Relaxed point defects in PtGeSb (Pbca)

Each is one defect in a periodic cell, named by the atoms that it adds and removes. Nearby atoms may have rearranged, and its site needn't be the most stable one. Unless it was free, the lattice is the bulk crystal's, which may come from another functional.

Pt in place of one Ge atom (Ge31Pt33Sb32, charge -1, atomic moments summing to 0.7 μB), loosely relaxed in r2SCAN:
96
Lattice="0 -12.9876 0 0 -6.4938 11.6254 -12.9205 -6.4938 0" pbc="T T T"
Ge -10.639 -17.786 0.875
Ge -5.526 -14.557 0.872
Ge -11.971 -14.536 0.878
Ge -10.636 -11.296 0.867
Ge -4.181 -11.31 0.852
Ge -11.992 -8.062 0.862
Ge -5.532 -8.055 0.874
Ge -4.176 -4.808 0.869
Pt -12.904 -18.741 1.295
Pt -9.717 -15.49 1.322
Pt -6.446 -12.254 1.302
Pt -12.892 -12.249 1.307
Pt -9.721 -8.997 1.307
Pt -3.278 -9.005 1.279
Pt -6.442 -5.756 1.308
Pt -3.257 -2.504 1.294
Sb -7.244 -16.257 2.04
Sb -8.928 -13.004 2.032
Sb -2.46 -13.007 2.014
Sb -7.243 -9.767 2.029
Sb -0.789 -9.766 1.952
Sb -8.929 -6.511 2.027
Sb -2.457 -6.516 2.007
Sb -0.775 -3.28 2.024
Sb -12.187 -19.475 3.803
Sb -10.515 -16.226 3.831
Sb -4.01 -16.235 3.788
Sb -12.164 -13.02 3.837
Sb -5.708 -13.013 3.798
Sb -4.016 -9.758 3.779
Sb -10.466 -9.736 3.797
Sb -5.71 -6.508 3.802
Pt -0.109 -9 4.362
Pt -9.686 -18.733 4.53
Pt -6.501 -15.492 4.537
Pt -0.026 -15.481 4.518
Pt -9.68 -12.226 4.533
Pt -3.217 -12.248 4.517
Pt -6.486 -8.996 4.529
Pt -3.224 -5.738 4.516
Ge -7.424 -17.796 4.943
Ge -2.287 -14.554 4.938
Ge -7.407 -11.302 4.942
Ge -2.298 -8.064 4.893
Ge -0.952 -4.8 4.928
Ge -8.768 -14.54 4.981
Ge -0.957 -11.255 4.96
Ge -8.75 -8.053 4.952
Ge -11.962 -21.187 6.684
Ge -4.179 -17.958 6.693
Ge -10.68 -17.925 6.686
Pt -11.988 -14.768 6.734
Ge -5.52 -14.693 6.692
Ge -10.612 -11.407 6.698
Ge -4.169 -11.444 6.683
Ge -5.521 -8.18 6.692
Pt -9.701 -20.234 7.119
Pt -6.445 -16.992 7.105
Pt -3.258 -13.775 7.104
Pt -12.88 -10.503 7.094
Pt -6.423 -10.489 7.103
Pt -3.229 -7.292 7.079
Pt -9.609 -13.631 7.165
Pt -0.06 -10.684 7.181
Sb -7.22 -19.458 7.845
Sb -2.45 -16.271 7.825
Sb -8.942 -16.203 7.826
Sb -2.458 -9.779 7.847
Sb -0.653 -6.57 7.766
Sb -0.78 -13.074 7.859
Sb -7.163 -12.955 7.859
Sb -8.902 -9.723 7.854
Sb -12.118 -16.173 9.548
Sb -12.145 -22.704 9.605
Sb -3.972 -19.466 9.587
Sb -10.462 -19.437 9.627
Sb -5.683 -16.201 9.602
Sb -3.987 -12.961 9.613
Sb -10.435 -12.935 9.635
Sb -5.673 -9.7 9.603
Pt -9.653 -23.443 10.349
Pt -6.47 -20.206 10.337
Pt -9.655 -16.951 10.34
Pt -3.195 -16.976 10.321
Pt -6.47 -13.711 10.345
Pt -0.024 -13.722 10.344
Pt -3.197 -10.48 10.343
Pt -0.006 -7.221 10.321
Ge -8.742 -21.147 10.788
Ge -7.397 -17.904 10.769
Ge -0.933 -17.921 10.76
Ge -8.739 -14.66 10.78
Ge -2.286 -14.674 10.761
Ge -7.39 -11.398 10.779
Ge -0.912 -11.395 10.76
Ge -2.26 -8.191 10.759

Pt in place of one Ge atom (Ge31Pt33Sb32, charge -3, atomic moments summing to 0.8 μB), loosely relaxed in r2SCAN:
96
Lattice="0 -12.9876 0 0 -6.4938 11.6254 -12.9205 -6.4938 0" pbc="T T T"
Ge -10.645 -17.78 0.877
Ge -5.529 -14.559 0.868
Ge -11.983 -14.542 0.883
Ge -10.644 -11.29 0.863
Ge -4.185 -11.307 0.851
Ge -11.993 -8.066 0.852
Ge -5.533 -8.056 0.88
Ge -4.176 -4.809 0.868
Pt -12.904 -18.752 1.296
Pt -9.725 -15.486 1.327
Pt -6.45 -12.254 1.3
Pt -12.895 -12.245 1.311
Pt -9.724 -8.996 1.303
Pt -3.277 -9.007 1.285
Pt -6.444 -5.749 1.311
Pt -3.258 -2.506 1.289
Sb -7.253 -16.251 2.044
Sb -8.938 -12.999 2.029
Sb -2.465 -13.008 2.008
Sb -7.247 -9.767 2.029
Sb -0.792 -9.774 1.956
Sb -8.933 -6.507 2.02
Sb -2.455 -6.515 2.008
Sb -0.773 -3.274 2.017
Sb -12.182 -19.475 3.798
Sb -4.014 -16.232 3.789
Sb -5.715 -13.004 3.799
Sb -10.476 -9.728 3.797
Sb -4.023 -9.749 3.787
Sb -5.709 -6.501 3.804
Sb -10.529 -16.213 3.859
Sb -12.169 -13.034 3.85
Pt -0.124 -9.019 4.38
Pt -9.685 -18.722 4.518
Pt -6.505 -15.48 4.54
Pt -0.027 -15.473 4.505
Pt -9.682 -12.214 4.529
Pt -3.224 -12.249 4.512
Pt -6.498 -8.986 4.525
Pt -3.217 -5.73 4.514
Ge -7.424 -17.788 4.945
Ge -2.286 -14.556 4.938
Ge -7.41 -11.29 4.946
Ge -0.965 -11.271 4.943
Ge -2.295 -8.062 4.908
Ge -0.941 -4.799 4.95
Ge -8.769 -14.525 5.005
Ge -8.762 -8.043 4.958
Ge -11.972 -21.195 6.689
Ge -4.179 -17.961 6.696
Ge -10.69 -17.909 6.67
Ge -5.522 -14.683 6.705
Ge -10.626 -11.417 6.701
Ge -4.159 -11.448 6.69
Ge -5.518 -8.173 6.688
Pt -11.88 -14.87 6.754
Pt -9.708 -20.233 7.128
Pt -6.452 -16.989 7.11
Pt -3.252 -13.794 7.105
Pt -12.88 -10.509 7.108
Pt -6.413 -10.482 7.102
Pt -3.224 -7.289 7.082
Pt -9.58 -13.605 7.169
Pt -0.079 -10.725 7.152
Sb -0.582 -6.64 7.72
Sb -2.443 -16.285 7.827
Sb -8.961 -16.187 7.822
Sb -2.439 -9.775 7.844
Sb -8.903 -9.729 7.849
Sb -7.227 -19.46 7.85
Sb -0.783 -13.091 7.865
Sb -7.152 -12.943 7.866
Sb -12.118 -16.155 9.507
Sb -12.143 -22.703 9.615
Sb -3.974 -19.464 9.583
Sb -10.468 -19.434 9.627
Sb -5.677 -16.195 9.605
Sb -3.983 -12.966 9.611
Sb -10.454 -12.926 9.62
Sb -5.672 -9.695 9.602
Pt -6.475 -20.199 10.34
Pt -3.194 -16.977 10.323
Pt -9.659 -16.944 10.336
Pt -3.198 -10.484 10.34
Pt -0.014 -7.224 10.327
Pt -9.651 -23.442 10.353
Pt -6.46 -13.707 10.35
Pt -0.022 -13.72 10.354
Ge -0.901 -11.394 10.747
Ge -2.266 -8.189 10.746
Ge -8.749 -21.14 10.789
Ge -7.396 -17.892 10.767
Ge -0.929 -17.928 10.75
Ge -2.283 -14.676 10.768
Ge -8.746 -14.646 10.771
Ge -7.387 -11.399 10.775

Pt in place of one Sb atom (Ge32Pt33Sb31, charge +1), relaxed in r2SCAN:
96
Lattice="0 -12.9876 0 0 -6.4938 11.6254 -12.9205 -6.4938 0" pbc="T T T"
Ge -11.965 -8.134 0.78
Ge -4.153 -4.8 0.834
Ge -10.626 -17.805 0.863
Ge -5.514 -14.552 0.863
Ge -11.971 -14.541 0.851
Ge -10.604 -11.299 0.867
Ge -4.166 -11.296 0.87
Ge -5.51 -8.052 0.856
Pt -12.891 -18.753 1.299
Pt -9.715 -15.496 1.287
Pt -6.43 -12.255 1.305
Pt -12.87 -12.231 1.277
Pt -9.688 -9.005 1.291
Pt -3.248 -8.998 1.287
Pt -6.422 -5.754 1.286
Pt -3.245 -2.504 1.293
Sb -7.226 -16.265 2.017
Sb -8.91 -13.021 2.019
Sb -2.453 -13.007 2.028
Sb -7.214 -9.768 2.021
Sb -0.751 -9.77 1.993
Sb -8.906 -6.521 2.011
Sb -2.434 -6.505 1.991
Sb -0.756 -3.276 2.017
Sb -12.137 -19.513 3.766
Sb -10.447 -16.239 3.777
Sb -3.986 -16.231 3.781
Sb -12.153 -13.011 3.788
Sb -5.694 -13 3.797
Sb -10.441 -9.739 3.783
Sb -3.987 -9.739 3.783
Sb -5.689 -6.51 3.782
Pt -9.662 -18.734 4.51
Pt -6.471 -15.487 4.519
Pt -0.014 -15.489 4.518
Pt -9.664 -12.239 4.517
Pt -3.211 -12.231 4.533
Pt -6.471 -8.994 4.519
Pt -0.016 -9.006 4.504
Pt -3.2 -5.745 4.503
Ge -7.399 -17.794 4.924
Ge -8.734 -14.552 4.95
Ge -2.274 -14.55 4.944
Ge -7.402 -11.292 4.936
Ge -0.924 -11.317 4.93
Ge -8.728 -8.056 4.938
Ge -2.274 -8.061 4.945
Ge -0.939 -4.803 4.924
Ge -11.962 -21.174 6.684
Ge -10.638 -17.927 6.665
Ge -4.181 -17.908 6.654
Ge -11.989 -14.704 6.739
Ge -5.517 -14.669 6.686
Ge -10.632 -11.422 6.672
Ge -4.163 -11.408 6.696
Ge -5.506 -8.177 6.679
Pt -9.695 -20.233 7.094
Pt -12.896 -17.016 7.087
Pt -6.449 -16.976 7.094
Pt -9.713 -13.734 7.104
Pt -3.248 -13.734 7.099
Pt -12.898 -10.487 7.096
Pt -6.428 -10.478 7.102
Pt -3.249 -7.231 7.091
Sb -7.213 -19.465 7.822
Sb -2.472 -16.224 7.837
Sb -7.22 -12.959 7.824
Sb -0.755 -12.979 7.806
Sb -8.919 -9.734 7.834
Sb -2.436 -9.721 7.827
Sb -0.767 -6.478 7.818
Sb -8.962 -16.226 7.851
Sb -12.166 -22.691 9.597
Sb -10.456 -19.424 9.593
Sb -4.008 -19.429 9.601
Sb -5.713 -16.167 9.582
Sb -10.472 -12.966 9.604
Sb -3.991 -12.928 9.603
Sb -5.694 -9.71 9.6
Pt -12.201 -16.223 9.68
Pt -9.666 -23.455 10.326
Pt -6.486 -20.203 10.327
Pt -3.223 -16.951 10.333
Pt -6.474 -13.696 10.318
Pt -0.012 -13.687 10.313
Pt -3.177 -10.435 10.31
Pt -0.049 -7.204 10.326
Pt -9.647 -16.98 10.361
Ge -8.743 -14.656 10.747
Ge -0.808 -11.288 10.687
Ge -8.754 -21.157 10.76
Ge -7.386 -17.913 10.765
Ge -0.951 -17.917 10.759
Ge -2.28 -14.64 10.764
Ge -7.409 -11.418 10.757
Ge -2.292 -8.144 10.774

Pt in place of one Sb atom (Ge32Pt33Sb31, charge -1), relaxed in r2SCAN:
96
Lattice="0 -12.9876 0 0 -6.4938 11.6254 -12.9205 -6.4938 0" pbc="T T T"
Ge -11.985 -8.318 0.543
Ge -4.16 -4.804 0.842
Ge -10.649 -17.817 0.869
Ge -11.988 -14.564 0.855
Ge -5.521 -14.566 0.864
Ge -10.609 -11.328 0.872
Ge -4.168 -11.312 0.87
Ge -5.516 -8.055 0.853
Pt -12.899 -18.744 1.314
Pt -9.72 -15.511 1.295
Pt -12.879 -12.253 1.292
Pt -6.438 -12.267 1.307
Pt -9.684 -9.035 1.28
Pt -3.255 -9.003 1.285
Pt -6.438 -5.764 1.292
Pt -3.248 -2.508 1.293
Sb -7.238 -16.278 2.02
Sb -8.918 -13.037 2.028
Sb -2.44 -13.017 2.023
Sb -7.211 -9.778 2.022
Sb -0.772 -9.777 2.029
Sb -8.936 -6.538 2.014
Sb -2.443 -6.516 1.995
Sb -0.752 -3.28 2.016
Sb -12.152 -19.509 3.754
Sb -10.469 -16.245 3.801
Sb -3.993 -16.232 3.783
Sb -12.163 -13.018 3.794
Sb -5.695 -13.006 3.796
Sb -10.453 -9.735 3.768
Sb -3.991 -9.744 3.786
Sb -5.696 -6.51 3.784
Pt -9.676 -18.735 4.53
Pt -6.481 -15.485 4.524
Pt -0.015 -15.489 4.512
Pt -9.679 -12.236 4.524
Pt -3.208 -12.237 4.53
Pt -6.478 -8.997 4.521
Pt -0.02 -8.994 4.519
Pt -3.205 -5.745 4.504
Ge -7.411 -17.794 4.931
Ge -2.274 -14.55 4.943
Ge -7.407 -11.301 4.938
Ge -8.741 -8.06 4.938
Ge -2.273 -8.063 4.945
Ge -0.944 -4.803 4.923
Ge -8.75 -14.56 4.952
Ge -0.919 -11.308 4.951
Ge -11.975 -21.176 6.677
Ge -10.646 -17.935 6.712
Ge -4.185 -17.918 6.66
Ge -5.521 -14.673 6.691
Ge -10.648 -11.433 6.675
Ge -4.154 -11.41 6.699
Ge -5.506 -8.186 6.682
Ge -11.985 -14.774 6.782
Pt -9.701 -20.249 7.101
Pt -12.893 -17.038 7.124
Pt -6.448 -16.982 7.098
Pt -9.721 -13.75 7.109
Pt -3.248 -13.747 7.1
Pt -12.907 -10.496 7.098
Pt -6.432 -10.49 7.104
Pt -3.25 -7.242 7.095
Sb -7.221 -19.475 7.823
Sb -2.472 -16.236 7.839
Sb -7.23 -12.971 7.824
Sb -0.763 -12.99 7.823
Sb -8.929 -9.749 7.838
Sb -2.41 -9.731 7.84
Sb -0.76 -6.497 7.805
Sb -8.949 -16.238 7.863
Sb -12.16 -22.687 9.604
Sb -10.467 -19.433 9.599
Sb -4.025 -19.43 9.603
Sb -5.714 -16.169 9.587
Sb -10.498 -12.962 9.602
Sb -3.985 -12.928 9.607
Sb -5.691 -9.713 9.601
Pt -12.229 -16.142 9.794
Pt -9.672 -23.469 10.335
Pt -6.499 -20.21 10.326
Pt -3.228 -16.942 10.334
Pt -6.48 -13.695 10.321
Pt -0.015 -13.692 10.317
Pt -3.173 -10.432 10.317
Pt -0.107 -7.085 10.299
Pt -9.645 -16.992 10.369
Ge -0.797 -11.29 10.694
Ge -8.768 -21.162 10.761
Ge -7.391 -17.918 10.767
Ge -0.96 -17.855 10.807
Ge -8.753 -14.656 10.751
Ge -2.278 -14.639 10.771
Ge -7.411 -11.416 10.761
Ge -2.296 -8.125 10.768

Pt in place of one Sb atom (Ge32Pt33Sb31, charge -3), relaxed in r2SCAN:
96
Lattice="0 -12.9876 0 0 -6.4938 11.6254 -12.9205 -6.4938 0" pbc="T T T"
Ge -11.997 -8.316 0.5
Ge -4.158 -4.814 0.843
Ge -10.654 -17.821 0.864
Ge -11.999 -14.573 0.863
Ge -5.522 -14.568 0.864
Ge -10.624 -11.329 0.863
Ge -4.166 -11.306 0.862
Ge -5.536 -8.067 0.857
Pt -12.904 -18.732 1.311
Pt -9.73 -15.513 1.298
Pt -12.878 -12.268 1.292
Pt -6.435 -12.263 1.3
Pt -9.702 -9.033 1.273
Pt -3.27 -8.99 1.3
Pt -6.441 -5.768 1.292
Pt -3.246 -2.51 1.282
Sb -7.245 -16.277 2.018
Sb -8.918 -13.032 2.02
Sb -2.438 -13.017 2.013
Sb -7.232 -9.781 2.03
Sb -0.792 -9.769 2.042
Sb -8.938 -6.539 2.008
Sb -2.438 -6.516 1.996
Sb -0.752 -3.28 1.992
Sb -12.16 -19.497 3.749
Sb -10.479 -16.238 3.809
Sb -3.989 -16.224 3.775
Sb -12.169 -13.01 3.802
Sb -5.694 -13 3.79
Sb -10.461 -9.733 3.766
Sb -3.99 -9.733 3.801
Sb -5.692 -6.506 3.787
Pt -9.675 -18.735 4.528
Pt -6.479 -15.479 4.52
Pt -0.018 -15.478 4.494
Pt -9.68 -12.235 4.52
Pt -3.207 -12.23 4.523
Pt -6.479 -8.993 4.527
Pt -0.027 -8.973 4.524
Pt -3.204 -5.729 4.497
Ge -7.407 -17.793 4.928
Ge -2.273 -14.54 4.938
Ge -7.406 -11.299 4.936
Ge -0.922 -11.293 4.937
Ge -8.745 -8.059 4.939
Ge -0.937 -4.799 4.922
Ge -8.75 -14.558 4.952
Ge -2.274 -8.045 4.96
Ge -11.984 -21.179 6.672
Ge -10.648 -17.939 6.71
Ge -4.179 -17.932 6.663
Ge -5.516 -14.68 6.691
Ge -10.644 -11.446 6.679
Ge -4.123 -11.394 6.708
Ge -5.51 -8.184 6.692
Ge -11.989 -14.794 6.848
Pt -9.71 -20.255 7.102
Pt -12.896 -17.069 7.103
Pt -6.446 -16.988 7.094
Pt -9.716 -13.76 7.112
Pt -3.249 -13.746 7.102
Pt -12.895 -10.497 7.086
Pt -6.422 -10.498 7.106
Pt -3.251 -7.247 7.113
Sb -7.231 -19.473 7.836
Sb -2.463 -16.244 7.839
Sb -7.227 -12.98 7.825
Sb -0.765 -12.993 7.834
Sb -8.921 -9.761 7.839
Sb -0.771 -6.488 7.819
Sb -8.947 -16.252 7.866
Sb -2.362 -9.725 7.873
Sb -12.151 -22.684 9.589
Sb -10.483 -19.439 9.599
Sb -4.023 -19.438 9.618
Sb -5.695 -16.175 9.58
Sb -10.507 -12.979 9.6
Sb -3.987 -12.939 9.612
Sb -5.669 -9.713 9.598
Pt -12.235 -16.073 9.808
Pt -9.671 -23.475 10.334
Pt -6.496 -20.219 10.336
Pt -3.223 -16.928 10.338
Pt -6.488 -13.707 10.321
Pt -0.013 -13.72 10.328
Pt -3.166 -10.459 10.331
Pt -0.112 -7.031 10.296
Pt -9.665 -17.014 10.362
Ge -8.762 -14.675 10.747
Ge -0.743 -11.299 10.673
Ge -2.27 -8.155 10.736
Ge -8.772 -21.164 10.763
Ge -7.392 -17.913 10.751
Ge -0.957 -17.821 10.809
Ge -2.283 -14.64 10.775
Ge -7.402 -11.411 10.761

Pt in place of one Sb atom (Ge32Pt33Sb31, charge -2, atomic moments summing to 0.7 μB), relaxed in r2SCAN:
96
Lattice="0 -12.9876 0 0 -6.4938 11.6254 -12.9205 -6.4938 0" pbc="T T T"
Ge -11.988 -8.337 0.507
Ge -4.161 -4.808 0.841
Ge -10.654 -17.818 0.866
Ge -11.99 -14.567 0.861
Ge -5.522 -14.567 0.866
Ge -10.616 -11.334 0.867
Ge -4.168 -11.309 0.865
Ge -5.523 -8.06 0.855
Pt -12.905 -18.734 1.311
Pt -9.723 -15.513 1.296
Pt -12.88 -12.262 1.295
Pt -6.438 -12.264 1.306
Pt -9.692 -9.038 1.275
Pt -3.261 -8.998 1.293
Pt -6.44 -5.767 1.292
Pt -3.247 -2.509 1.287
Sb -7.239 -16.279 2.021
Sb -8.919 -13.037 2.026
Sb -2.441 -13.016 2.017
Sb -7.22 -9.777 2.026
Sb -0.78 -9.771 2.035
Sb -8.94 -6.54 2.008
Sb -2.445 -6.516 1.994
Sb -0.752 -3.278 2.007
Sb -12.155 -19.505 3.748
Sb -10.474 -16.241 3.805
Sb -3.991 -16.229 3.778
Sb -12.167 -13.014 3.8
Sb -5.694 -13.003 3.795
Sb -10.457 -9.733 3.767
Sb -3.991 -9.739 3.793
Sb -5.696 -6.507 3.786
Pt -9.676 -18.734 4.527
Pt -6.479 -15.483 4.524
Pt -0.016 -15.484 4.506
Pt -9.68 -12.236 4.522
Pt -3.208 -12.234 4.527
Pt -6.478 -8.995 4.525
Pt -0.023 -8.984 4.522
Pt -3.205 -5.738 4.501
Ge -7.41 -17.793 4.932
Ge -2.274 -14.546 4.94
Ge -7.407 -11.3 4.936
Ge -0.919 -11.304 4.943
Ge -8.742 -8.058 4.938
Ge -0.94 -4.801 4.925
Ge -8.75 -14.559 4.952
Ge -2.274 -8.055 4.952
Ge -11.975 -21.176 6.676
Ge -10.649 -17.936 6.71
Ge -4.183 -17.924 6.661
Ge -5.517 -14.675 6.692
Ge -10.648 -11.439 6.677
Ge -4.142 -11.401 6.702
Ge -5.506 -8.185 6.687
Ge -11.987 -14.785 6.811
Pt -9.702 -20.248 7.1
Pt -12.897 -17.053 7.112
Pt -6.448 -16.983 7.098
Pt -9.719 -13.754 7.11
Pt -3.246 -13.743 7.1
Pt -12.902 -10.495 7.094
Pt -6.43 -10.491 7.105
Pt -3.249 -7.242 7.103
Sb -7.221 -19.473 7.83
Sb -2.471 -16.238 7.838
Sb -7.227 -12.976 7.825
Sb -0.761 -12.991 7.83
Sb -8.93 -9.753 7.839
Sb -0.763 -6.493 7.813
Sb -8.949 -16.245 7.865
Sb -2.389 -9.728 7.854
Sb -12.153 -22.685 9.599
Sb -10.476 -19.439 9.599
Sb -4.023 -19.435 9.609
Sb -5.705 -16.172 9.585
Sb -10.5 -12.969 9.603
Sb -3.987 -12.933 9.609
Sb -5.68 -9.711 9.599
Pt -12.233 -16.11 9.797
Pt -9.67 -23.472 10.335
Pt -6.496 -20.214 10.333
Pt -3.226 -16.935 10.335
Pt -6.484 -13.701 10.322
Pt -0.015 -13.707 10.326
Pt -3.17 -10.445 10.324
Pt -0.108 -7.058 10.299
Pt -9.655 -17.005 10.366
Ge -8.757 -14.667 10.748
Ge -0.771 -11.295 10.687
Ge -8.769 -21.163 10.762
Ge -7.391 -17.916 10.76
Ge -0.959 -17.838 10.807
Ge -2.282 -14.64 10.772
Ge -7.405 -11.413 10.761
Ge -2.283 -8.139 10.752

Ge in place of one Pt atom (Ge33Pt31Sb32, charge +2), relaxed in r2SCAN:
96
Lattice="0 -12.9876 0 0 -6.4938 11.6254 -12.9205 -6.4938 0" pbc="T T T"
Ge -11.955 -8.259 0.815
Ge -4.193 -4.818 0.845
Ge -10.508 -17.792 0.858
Ge -5.54 -14.562 0.85
Ge -11.96 -14.538 0.853
Ge -10.628 -11.327 0.861
Ge -4.181 -11.295 0.85
Ge -5.538 -8.054 0.855
Ge -12.903 -18.735 1.266
Pt -9.703 -15.486 1.304
Pt -12.904 -12.256 1.294
Pt -6.438 -12.262 1.294
Pt -9.691 -9.045 1.297
Pt -3.286 -8.988 1.278
Pt -6.451 -5.761 1.285
Pt -3.288 -2.525 1.284
Sb -7.232 -16.264 2.029
Sb -2.544 -13.056 2.034
Sb -8.909 -13.012 2.036
Sb -7.22 -9.787 2.029
Sb -0.823 -9.631 2.041
Sb -2.47 -6.514 2.019
Sb -0.812 -3.309 2.047
Sb -8.909 -6.556 2.059
Sb -10.463 -16.241 3.799
Sb -4.019 -16.238 3.789
Sb -12.153 -13.003 3.797
Sb -5.702 -13.003 3.793
Sb -10.462 -9.767 3.796
Sb -4.016 -9.737 3.783
Sb -5.71 -6.506 3.78
Sb -12.108 -19.568 3.887
Pt -6.485 -15.482 4.527
Pt -0.043 -15.522 4.519
Pt -9.671 -12.237 4.537
Pt -3.211 -12.231 4.515
Pt -6.485 -8.988 4.523
Pt -0.027 -8.985 4.539
Pt -3.221 -5.738 4.518
Pt -9.665 -18.723 4.554
Ge -7.404 -17.786 4.94
Ge -2.295 -14.562 4.945
Ge -8.74 -14.548 4.942
Ge -7.408 -11.294 4.935
Ge -0.941 -11.306 4.915
Ge -8.742 -8.061 4.941
Ge -2.299 -8.052 4.933
Ge -0.952 -4.823 4.953
Ge -11.973 -21.173 6.692
Ge -10.634 -17.918 6.705
Ge -4.18 -17.916 6.678
Ge -11.959 -14.678 6.705
Ge -5.509 -14.671 6.685
Ge -10.639 -11.429 6.696
Ge -4.179 -11.416 6.677
Ge -5.509 -8.181 6.684
Pt -9.698 -20.234 7.107
Pt -12.9 -16.98 7.099
Pt -6.435 -16.973 7.096
Pt -9.704 -13.737 7.111
Pt -3.245 -13.722 7.092
Pt -12.896 -10.495 7.123
Pt -6.436 -10.483 7.094
Pt -3.246 -7.245 7.105
Sb -7.211 -19.46 7.829
Sb -8.911 -16.225 7.836
Sb -2.468 -16.219 7.811
Sb -7.216 -12.968 7.828
Sb -0.756 -12.969 7.825
Sb -8.909 -9.735 7.822
Sb -2.461 -9.735 7.831
Sb -0.768 -6.475 7.841
Sb -12.111 -22.653 9.592
Sb -10.459 -19.443 9.605
Sb -4.014 -19.447 9.599
Sb -12.141 -16.21 9.607
Sb -5.703 -16.192 9.589
Sb -10.439 -12.957 9.628
Sb -4.008 -12.95 9.591
Sb -5.683 -9.703 9.591
Pt -9.648 -23.452 10.317
Pt -6.48 -20.208 10.322
Pt -9.652 -16.967 10.33
Pt -3.231 -16.949 10.305
Pt -6.479 -13.71 10.322
Pt -0.023 -13.702 10.331
Pt -3.203 -10.469 10.326
Pt -0.01 -7.195 10.396
Ge -0.977 -17.854 10.554
Ge -2.299 -14.647 10.747
Ge -8.737 -21.153 10.762
Ge -7.394 -17.913 10.764
Ge -8.726 -14.674 10.771
Ge -7.39 -11.407 10.752
Ge -0.946 -11.411 10.769
Ge -2.297 -8.162 10.773

Ge in place of one Pt atom (Ge33Pt31Sb32, charge +4), relaxed in r2SCAN:
96
Lattice="0 -12.9876 0 0 -6.4938 11.6254 -12.9205 -6.4938 0" pbc="T T T"
Ge -5.542 -14.57 0.842
Ge -11.946 -14.525 0.843
Ge -10.634 -11.333 0.846
Ge -4.22 -11.264 0.822
Ge -11.958 -8.281 0.785
Ge -4.199 -4.815 0.843
Ge -10.477 -17.78 0.854
Ge -5.529 -8.056 0.857
Ge -12.877 -18.746 1.261
Pt -9.709 -15.488 1.302
Pt -12.909 -12.257 1.293
Pt -6.446 -12.264 1.287
Pt -9.691 -9.039 1.291
Pt -3.277 -9.003 1.293
Pt -6.456 -5.766 1.292
Pt -3.277 -2.523 1.292
Sb -7.232 -16.274 2.034
Sb -8.919 -13.008 2.027
Sb -7.217 -9.783 2.028
Sb -8.904 -6.578 2.046
Sb -2.479 -6.511 2.018
Sb -2.635 -13.045 2.051
Sb -0.816 -9.625 2.072
Sb -0.812 -3.31 2.055
Sb -10.452 -16.226 3.8
Sb -4.022 -16.242 3.796
Sb -12.153 -13.004 3.79
Sb -5.715 -13.007 3.797
Sb -10.462 -9.762 3.794
Sb -4.012 -9.733 3.795
Sb -5.707 -6.513 3.789
Sb -12.145 -19.548 3.921
Pt -9.668 -18.734 4.518
Pt -6.485 -15.487 4.528
Pt -0.04 -15.504 4.53
Pt -9.668 -12.241 4.53
Pt -3.22 -12.23 4.527
Pt -6.483 -8.989 4.524
Pt -0.028 -8.973 4.548
Pt -3.224 -5.744 4.52
Ge -7.411 -17.783 4.939
Ge -7.41 -11.291 4.943
Ge -0.976 -11.283 4.935
Ge -8.741 -8.071 4.948
Ge -0.959 -4.821 4.944
Ge -2.303 -14.567 4.957
Ge -8.733 -14.545 4.951
Ge -2.3 -8.054 4.954
Ge -11.968 -21.173 6.712
Ge -10.626 -17.919 6.68
Ge -4.188 -17.926 6.68
Ge -11.948 -14.675 6.712
Ge -5.505 -14.672 6.684
Ge -10.636 -11.429 6.687
Ge -4.182 -11.419 6.689
Ge -5.506 -8.183 6.688
Pt -9.696 -20.231 7.096
Pt -12.893 -16.983 7.09
Pt -6.44 -16.98 7.098
Pt -9.698 -13.734 7.11
Pt -3.245 -13.724 7.101
Pt -12.898 -10.493 7.104
Pt -6.433 -10.483 7.097
Pt -3.244 -7.244 7.114
Sb -7.213 -19.467 7.831
Sb -8.908 -16.226 7.834
Sb -2.475 -16.221 7.814
Sb -7.209 -12.964 7.83
Sb -0.758 -12.969 7.842
Sb -8.906 -9.738 7.818
Sb -2.457 -9.737 7.839
Sb -0.763 -6.473 7.837
Sb -12.102 -22.649 9.576
Sb -4.012 -19.453 9.604
Sb -10.45 -19.441 9.599
Sb -12.135 -16.224 9.589
Sb -5.703 -16.18 9.581
Sb -10.429 -12.959 9.62
Sb -3.996 -12.942 9.604
Sb -5.675 -9.702 9.592
Pt -9.645 -23.45 10.312
Pt -6.48 -20.208 10.324
Pt -9.651 -16.963 10.327
Pt -3.229 -16.952 10.309
Pt -6.468 -13.707 10.325
Pt -0.016 -13.71 10.334
Pt -3.198 -10.464 10.334
Pt 0.001 -7.2 10.384
Ge -0.971 -17.864 10.519
Ge -7.388 -11.409 10.749
Ge -8.734 -21.152 10.757
Ge -7.393 -17.912 10.754
Ge -8.716 -14.672 10.762
Ge -2.292 -14.65 10.758
Ge -0.947 -11.416 10.771
Ge -2.287 -8.163 10.771
